Relaxed structures: Pt3Sn(111) on LiYF4(101) (scheelite structure)

The metal film is strained to fit the substrate, and the learned potential PET-MAD placed it. DFT then relaxed the substrate's upper half and the film's two nearest planes, with the rest of the film rigid.

The interface (64 F, 16 Li, 48 Pt, 16 Sn and 16 Y atoms), relaxed in r2SCAN+rVV10:
160
Lattice="-4.0796 -9.4239 0 10.8848 -4.712 0 0 0 28.7876" pbc="T T F"
F 1.441 -10.719 5.5
F 7.903 -10.719 5.5
F 3.481 -6.007 5.5
F 9.943 -6.007 5.5
Li 2.945 -9.963 6.134
Li -1.478 -5.251 6.134
Li 4.984 -5.251 6.134
Li 0.562 -0.539 6.134
F -0.517 -9.103 6.428
F 5.945 -9.103 6.428
F 1.523 -4.391 6.428
F 7.985 -4.391 6.428
F 4.224 -11.159 6.702
F -0.199 -6.447 6.702
F 6.264 -6.447 6.702
F 1.841 -1.735 6.702
Y 0.008 -11.132 7.017
Y 6.47 -11.132 7.017
F -3.145 -8.333 6.956
F 3.317 -8.333 6.956
Y 2.048 -6.42 7.017
Y 8.51 -6.42 7.017
F -1.105 -3.621 6.956
F 5.357 -3.621 6.956
F 1.927 -10.724 8.118
Y -1.197 -7.904 8.127
Y 5.265 -7.904 8.127
F -2.496 -6.013 8.118
F 3.966 -6.013 8.118
Y 0.843 -3.192 8.127
Y 7.305 -3.192 8.127
F -0.456 -1.301 8.118
F 5.497 -12.644 8.408
F 1.074 -7.932 8.408
F 7.536 -7.932 8.408
F 3.114 -3.22 8.408
F -0.661 -9.969 8.845
F 5.801 -9.969 8.845
F 1.379 -5.257 8.845
F 7.841 -5.257 8.845
Li 2.04 -9.275 9.305
Li 8.502 -9.275 9.305
Li 4.08 -4.564 9.305
Li 10.542 -4.564 9.305
F -2.801 -8.414 9.685
F 3.661 -8.414 9.685
F -0.762 -3.703 9.685
F 5.701 -3.703 9.685
F 3.672 -11.619 10.133
F 5.698 -6.87 10.11
F -0.772 -6.835 10.082
F 1.264 -2.108 10.088
Li 5.308 -10.755 10.47
Li 7.345 -6.056 10.456
Li 0.876 -6.027 10.476
Li 2.924 -1.34 10.468
F 7.984 -10.052 10.928
F 10.012 -5.318 10.936
F 1.56 -10.033 10.955
F 3.631 -5.306 10.995
F 6.251 -12.071 11.412
F 1.828 -7.369 11.372
F 8.29 -7.36 11.39
F 3.856 -2.654 11.423
F -0.978 -9.232 11.543
F 1.106 -4.491 11.542
F 5.438 -9.26 11.609
Y -2.341 -7.418 11.644
Y 4.094 -7.403 11.67
F 7.413 -4.614 11.724
Y -0.287 -2.701 11.657
Y 6.131 -2.673 11.671
Y 7.33 -8.89 12.738
Y 0.848 -8.847 12.769
F -0.427 -6.979 12.796
Y 2.898 -4.161 12.84
Y 9.386 -4.179 12.762
F 3.976 -11.747 12.912
F 6.022 -7.013 12.873
F 1.614 -2.282 12.892
F -1.323 -4.167 13.013
F -3.346 -8.87 13.067
F 3.115 -8.881 13.07
F 5.153 -4.136 13.071
F 1.374 -10.875 13.396
F 7.917 -10.907 13.378
F 3.355 -6.206 13.391
F 9.937 -6.2 13.358
Li 6.429 -5.344 13.509
Li 4.194 -10.146 13.946
Li -0.506 -5.55 13.928
Li 1.73 -0.767 13.963
F -0.753 -9.32 14.179
F 1.135 -4.657 14.152
F 5.874 -9.399 14.265
F 7.955 -4.755 14.307
Sn 7.025 -12.434 16.425
Sn 1.426 -10.233 16.425
Sn 0.868 -4.21 16.364
Pt 6.624 -9.727 16.508
Pt -1.449 -8.96 16.505
Sn 6.143 -6.594 16.5
Pt 8.763 -4.425 16.474
Pt 3.183 -2.49 16.53
Pt 4.038 -11.126 16.639
Pt 3.861 -8.267 16.62
Pt 8.812 -7.716 16.585
Pt 1.113 -7.427 16.561
Pt -1.329 -5.883 16.603
Pt 3.413 -5.336 16.558
Pt 5.773 -3.716 16.621
Pt 0.404 -1.486 16.589
Pt 5.218 -12.617 18.746
Pt 7.628 -10.919 18.709
Pt -0.207 -10.253 18.691
Sn 4.896 -9.685 18.722
Pt -2.99 -9.137 18.721
Pt 7.16 -8.018 18.718
Sn -0.592 -7.41 18.698
Sn 9.561 -6.106 18.654
Pt 1.682 -5.602 18.692
Pt 6.998 -5.07 18.677
Sn 4.129 -3.835 18.735
Pt 2.421 -11.526 18.782
Pt 2.18 -8.555 18.785
Pt 4.508 -6.704 18.761
Pt -0.928 -4.306 18.772
Pt 1.504 -2.648 18.781
Pt 5.884 -11.084 20.924
Pt 3.163 -9.906 20.924
Sn 8.265 -9.317 20.924
Pt 0.442 -8.728 20.924
Pt 5.544 -8.139 20.924
Pt -2.279 -7.55 20.924
Sn 2.822 -6.961 20.924
Pt 7.924 -6.372 20.924
Pt 0.101 -5.783 20.924
Pt 5.203 -5.194 20.924
Pt 10.305 -4.605 20.924
Pt 2.482 -4.016 20.924
Sn 7.583 -3.427 20.924
Pt -0.24 -2.838 20.924
Pt 4.862 -2.249 20.924
Sn 2.141 -1.071 20.924
Sn 6.905 -12.459 23.239
Pt 4.184 -11.281 23.239
Sn 1.463 -10.103 23.239
Pt 6.564 -9.514 23.239
Pt -1.259 -8.925 23.239
Pt 3.843 -8.336 23.239
Pt 8.945 -7.747 23.239
Pt 1.122 -7.158 23.239
Sn 6.223 -6.569 23.239
Pt -1.599 -5.98 23.239
Pt 3.502 -5.391 23.239
Pt 8.604 -4.802 23.239
Sn 0.781 -4.213 23.239
Pt 5.883 -3.624 23.239
Pt 3.162 -2.446 23.239
Pt 0.44 -1.268 23.239

The substrate's slab alone (64 F, 16 Li and 16 Y atoms), relaxed in r2SCAN+rVV10:
96
Lattice="-4.0796 -9.4239 0 10.8848 -4.712 0 0 0 28.7876" pbc="T T F"
F 1.441 -10.719 5.5
F 7.903 -10.719 5.5
F 3.481 -6.007 5.5
F 9.943 -6.007 5.5
Li 2.945 -9.963 6.134
Li -1.478 -5.251 6.134
Li 4.984 -5.251 6.134
Li 0.562 -0.539 6.134
F -0.517 -9.103 6.428
F 5.945 -9.103 6.428
F 1.523 -4.391 6.428
F 7.985 -4.391 6.428
F 4.224 -11.159 6.702
F -0.199 -6.447 6.702
F 6.264 -6.447 6.702
F 1.841 -1.735 6.702
Y 0.008 -11.132 7.017
Y 6.47 -11.132 7.017
F -3.145 -8.333 6.956
F 3.317 -8.333 6.956
Y 2.048 -6.42 7.017
Y 8.51 -6.42 7.017
F -1.105 -3.621 6.956
F 5.357 -3.621 6.956
F 1.927 -10.724 8.118
Y -1.197 -7.904 8.127
Y 5.265 -7.904 8.127
F -2.496 -6.013 8.118
F 3.966 -6.013 8.118
Y 0.843 -3.192 8.127
Y 7.305 -3.192 8.127
F -0.456 -1.301 8.118
F 5.497 -12.644 8.408
F 1.074 -7.932 8.408
F 7.536 -7.932 8.408
F 3.114 -3.22 8.408
F -0.661 -9.969 8.845
F 5.801 -9.969 8.845
F 1.379 -5.257 8.845
F 7.841 -5.257 8.845
Li 2.04 -9.275 9.305
Li 8.502 -9.275 9.305
Li 4.08 -4.564 9.305
Li 10.542 -4.564 9.305
F -2.801 -8.414 9.685
F 3.661 -8.414 9.685
F -0.762 -3.703 9.685
F 5.701 -3.703 9.685
F 3.66 -11.6 10.108
F -0.768 -6.863 10.095
F 5.696 -6.87 10.1
F 1.266 -2.144 10.096
Li 5.3 -10.775 10.457
Li 0.877 -6.058 10.457
Li 7.343 -6.066 10.457
Li 2.915 -1.348 10.456
F 1.526 -10.05 10.921
F 7.984 -10.049 10.924
F 3.566 -5.336 10.925
F 10.008 -5.331 10.922
F 6.252 -12.085 11.382
F 1.823 -7.382 11.368
F 8.285 -7.381 11.38
F 3.857 -2.668 11.374
F -1.05 -9.274 11.603
F 5.401 -9.285 11.614
F 0.99 -4.555 11.594
Y -2.354 -7.402 11.654
Y 4.099 -7.403 11.655
F 7.414 -4.598 11.666
Y -0.321 -2.689 11.655
Y 6.13 -2.69 11.656
Y 0.837 -8.895 12.745
Y 7.296 -8.905 12.747
F 3.999 -11.693 12.832
F -0.411 -6.972 12.83
F 6.041 -6.988 12.835
Y 2.87 -4.192 12.75
Y 9.348 -4.18 12.752
F 1.624 -2.262 12.843
F -3.363 -8.861 13.075
F 3.09 -8.864 13.072
F -1.328 -4.147 13.076
F 5.125 -4.149 13.074
F 1.381 -10.911 13.356
F 7.868 -10.914 13.362
F 3.413 -6.208 13.355
F 9.894 -6.197 13.354
Li 6.428 -5.338 13.601
Li -2.144 -10.074 13.74
Li 4.317 -10.081 13.705
Li -0.136 -5.376 13.756
F -0.608 -9.3 14.262
F 5.856 -9.342 14.254
F 1.409 -4.613 14.258
F 7.927 -4.597 14.277

The strained film alone (48 Pt and 16 Sn atoms), relaxed in r2SCAN+rVV10:
64
Lattice="-4.0796 -9.4239 0 10.8848 -4.712 0 0 0 28.7876" pbc="T T F"
Sn 6.911 -12.466 16.412
Sn 1.453 -10.117 16.418
Sn 6.209 -6.56 16.415
Sn 0.796 -4.205 16.423
Pt 4.062 -11.193 16.588
Pt 6.547 -9.676 16.604
Pt -1.385 -8.84 16.602
Pt 3.955 -8.27 16.588
Pt 8.823 -7.676 16.594
Pt 1.115 -7.322 16.599
Pt -1.45 -5.915 16.594
Pt 3.395 -5.319 16.602
Pt 8.723 -4.695 16.592
Pt 5.862 -3.754 16.597
Pt 3.27 -2.4 16.608
Pt 0.417 -1.41 16.601
Pt 2.424 -11.502 18.743
Pt 7.655 -10.942 18.736
Pt -0.223 -10.222 18.73
Sn 4.857 -9.705 18.722
Pt -3.03 -9.157 18.748
Pt 7.184 -7.984 18.742
Sn -0.576 -7.35 18.721
Pt 4.533 -6.701 18.741
Sn 9.61 -6.171 18.712
Pt 1.73 -5.611 18.734
Pt 6.962 -5.045 18.731
Pt -0.916 -4.337 18.743
Sn 4.184 -3.818 18.726
Pt 5.205 -12.571 18.753
Pt 2.207 -8.564 18.752
Pt 1.509 -2.675 18.751
Pt 5.884 -11.084 20.924
Pt 3.163 -9.906 20.924
Sn 8.265 -9.317 20.924
Pt 0.442 -8.728 20.924
Pt 5.544 -8.139 20.924
Pt -2.279 -7.55 20.924
Sn 2.822 -6.961 20.924
Pt 7.924 -6.372 20.924
Pt 0.101 -5.783 20.924
Pt 5.203 -5.194 20.924
Pt 10.305 -4.605 20.924
Pt 2.482 -4.016 20.924
Sn 7.583 -3.427 20.924
Pt -0.24 -2.838 20.924
Pt 4.862 -2.249 20.924
Sn 2.141 -1.071 20.924
Sn 6.905 -12.459 23.239
Pt 4.184 -11.281 23.239
Sn 1.463 -10.103 23.239
Pt 6.564 -9.514 23.239
Pt -1.259 -8.925 23.239
Pt 3.843 -8.336 23.239
Pt 8.945 -7.747 23.239
Pt 1.122 -7.158 23.239
Sn 6.223 -6.569 23.239
Pt -1.599 -5.98 23.239
Pt 3.502 -5.391 23.239
Pt 8.604 -4.802 23.239
Sn 0.781 -4.213 23.239
Pt 5.883 -3.624 23.239
Pt 3.162 -2.446 23.239
Pt 0.44 -1.268 23.239

The substrate's slab alone (64 F, 16 Li and 16 Y atoms), relaxed in r2SCAN+rVV10:
96
Lattice="-4.0796 -9.4239 0 10.8848 -4.712 0 0 0 28.7876" pbc="T T F"
F 1.441 -10.719 5.5
F 7.903 -10.719 5.5
F 3.481 -6.007 5.5
F 9.943 -6.007 5.5
Li 2.945 -9.963 6.134
Li -1.478 -5.251 6.134
Li 4.984 -5.251 6.134
Li 0.562 -0.539 6.134
F -0.517 -9.103 6.428
F 5.945 -9.103 6.428
F 1.523 -4.391 6.428
F 7.985 -4.391 6.428
F 4.224 -11.159 6.702
F -0.199 -6.447 6.702
F 6.264 -6.447 6.702
F 1.841 -1.735 6.702
Y 0.008 -11.132 7.017
Y 6.47 -11.132 7.017
F -3.145 -8.333 6.956
F 3.317 -8.333 6.956
Y 2.048 -6.42 7.017
Y 8.51 -6.42 7.017
F -1.105 -3.621 6.956
F 5.357 -3.621 6.956
F 1.927 -10.724 8.118
Y -1.197 -7.904 8.127
Y 5.265 -7.904 8.127
F -2.496 -6.013 8.118
F 3.966 -6.013 8.118
Y 0.843 -3.192 8.127
Y 7.305 -3.192 8.127
F -0.456 -1.301 8.118
F 5.497 -12.644 8.408
F 1.074 -7.932 8.408
F 7.536 -7.932 8.408
F 3.114 -3.22 8.408
F -0.661 -9.969 8.845
F 5.801 -9.969 8.845
F 1.379 -5.257 8.845
F 7.841 -5.257 8.845
Li 2.04 -9.275 9.305
Li 8.502 -9.275 9.305
Li 4.08 -4.564 9.305
Li 10.542 -4.564 9.305
F -2.801 -8.414 9.685
F 3.661 -8.414 9.685
F -0.762 -3.703 9.685
F 5.701 -3.703 9.685
F 3.645 -11.567 10.095
F -0.777 -6.855 10.095
F 5.685 -6.855 10.095
F 1.263 -2.143 10.095
Li 5.284 -10.747 10.461
Li 0.862 -6.035 10.461
Li 7.324 -6.035 10.461
Li 2.901 -1.323 10.461
F 1.508 -10.019 10.921
F 7.97 -10.019 10.921
F 3.547 -5.307 10.921
F 10.01 -5.307 10.921
F 6.235 -12.065 11.363
F 1.813 -7.353 11.363
F 8.275 -7.353 11.363
F 3.852 -2.641 11.363
F -1.084 -9.27 11.645
F 5.378 -9.27 11.645
Y -2.377 -7.372 11.648
Y 4.085 -7.372 11.648
F 0.956 -4.558 11.645
F 7.418 -4.558 11.645
Y -0.337 -2.66 11.648
Y 6.125 -2.66 11.648
F 3.992 -11.658 12.818
Y 0.834 -8.862 12.751
Y 7.296 -8.862 12.751
F -0.43 -6.946 12.818
F 6.032 -6.946 12.818
Y 2.873 -4.15 12.751
Y 9.336 -4.15 12.751
F 1.61 -2.234 12.818
F -3.38 -8.83 13.068
F 3.082 -8.83 13.068
F -1.341 -4.118 13.068
F 5.121 -4.118 13.068
F 1.36 -10.886 13.344
F 7.822 -10.886 13.344
F 3.4 -6.174 13.344
F 9.862 -6.174 13.344
Li -2.103 -10.027 13.632
Li 4.359 -10.027 13.632
Li -0.064 -5.314 13.632
Li 6.399 -5.314 13.632
F -0.602 -9.271 14.266
F 5.86 -9.271 14.266
F 1.438 -4.559 14.266
F 7.9 -4.559 14.266

The strained film alone (48 Pt and 16 Sn atoms), relaxed in r2SCAN+rVV10:
64
Lattice="-4.0796 -9.4239 0 10.8848 -4.712 0 0 0 28.7876" pbc="T T F"
Sn 6.416 -12.811 16.596
Sn 0.974 -10.455 16.596
Sn 5.735 -6.921 16.596
Sn 0.293 -4.565 16.596
Pt 3.706 -11.619 16.773
Pt 6.049 -9.867 16.777
Pt -1.736 -9.263 16.773
Pt 3.364 -8.715 16.777
Pt 8.467 -8.085 16.773
Pt 0.606 -7.511 16.777
Pt -2.078 -6.359 16.777
Pt 3.025 -5.729 16.773
Pt 8.125 -5.181 16.777
Pt 5.367 -3.977 16.777
Pt 2.683 -2.825 16.777
Pt -0.075 -1.621 16.777
Pt 4.734 -13.006 18.917
Pt 1.987 -11.813 18.917
Pt 7.09 -11.251 18.919
Pt -0.708 -10.65 18.917
Sn 4.375 -10.064 18.897
Pt -3.455 -9.457 18.917
Pt 1.647 -8.895 18.919
Pt 6.748 -8.279 18.917
Sn -1.067 -7.708 18.897
Pt 4.053 -7.116 18.917
Sn 9.136 -6.53 18.897
Pt 1.306 -5.923 18.917
Pt 6.408 -5.361 18.919
Pt -1.39 -4.76 18.917
Sn 3.694 -4.174 18.897
Pt 0.966 -3.005 18.919
Pt 5.398 -11.434 21.097
Pt 2.677 -10.256 21.097
Sn 7.779 -9.667 21.097
Pt -0.044 -9.078 21.097
Pt 5.058 -8.489 21.097
Pt -2.765 -7.9 21.097
Sn 2.336 -7.311 21.097
Pt 7.438 -6.722 21.097
Pt -0.385 -6.133 21.097
Pt 4.717 -5.544 21.097
Pt 9.819 -4.955 21.097
Pt 1.996 -4.366 21.097
Sn 7.097 -3.777 21.097
Pt -0.725 -3.188 21.097
Pt 4.376 -2.599 21.097
Sn 1.655 -1.421 21.097
Sn 6.419 -12.809 23.412
Pt 3.698 -11.63 23.412
Sn 0.977 -10.453 23.412
Pt 6.078 -9.864 23.412
Pt -1.745 -9.274 23.412
Pt 3.357 -8.685 23.412
Pt 8.459 -8.097 23.412
Pt 0.636 -7.508 23.412
Sn 5.738 -6.919 23.412
Pt -2.085 -6.33 23.412
Pt 3.016 -5.741 23.412
Pt 8.118 -5.152 23.412
Sn 0.295 -4.563 23.412
Pt 5.397 -3.974 23.412
Pt 2.676 -2.796 23.412
Pt -0.045 -1.618 23.412
